Relaxed crystal structures

NdCu4Al8 (I4/mmm), relaxed in r2SCAN:
{"group": "I4/mmm", "cell": {"a": 8.794, "c": 5.126}, "sites": [["Nd", "2a", 0, 0, 0], ["Cu", "8f", 0.25, 0.25, 0.25], ["Al", "8i", 0.3493, 0, 0], ["Al", "8j", 0.2785, 0.5, 0]]}

NdMg12 (I4/mmm), relaxed in r2SCAN:
{"group": "I4/mmm", "cell": {"a": 10.266, "c": 5.89}, "sites": [["Nd", "2a", 0, 0, 0], ["Mg", "8f", 0.25, 0.25, 0.25], ["Mg", "8i", 0.3518, 0, 0], ["Mg", "8j", 0.2873, 0.5, 0]]}

HoCr4Al8 (I4/mmm), relaxed in r2SCAN:
{"group": "I4/mmm", "cell": {"a": 8.995, "c": 5.184}, "sites": [["Ho", "2a", 0, 0, 0], ["Cr", "8f", 0.25, 0.25, 0.25], ["Al", "8i", 0.3483, 0, 0], ["Al", "8j", 0.275, 0.5, 0]]}

TaBe12 (I4/mmm), relaxed in r2SCAN:
{"group": "I4/mmm", "cell": {"a": 7.3, "c": 4.198}, "sites": [["Ta", "2a", 0, 0, 0], ["Be", "8f", 0.25, 0.25, 0.25], ["Be", "8i", 0.3519, 0, 0], ["Be", "8j", 0.2842, 0.5, 0]]}

ThZn12 (I4/mmm), relaxed in r2SCAN:
{"group": "I4/mmm", "cell": {"a": 8.853, "c": 5.157}, "sites": [["Th", "2a", 0, 0, 0], ["Zn", "8f", 0.25, 0.25, 0.25], ["Zn", "8i", 0.357, 0, 0], ["Zn", "8j", 0.2768, 0.5, 0]]}

SmZn12 (I4/mmm), relaxed in r2SCAN:
{"group": "I4/mmm", "cell": {"a": 8.796, "c": 5.126}, "sites": [["Sm", "2a", 0, 0, 0], ["Zn", "8f", 0.25, 0.25, 0.25], ["Zn", "8i", 0.3555, 0, 0], ["Zn", "8j", 0.2799, 0.5, 0]]}
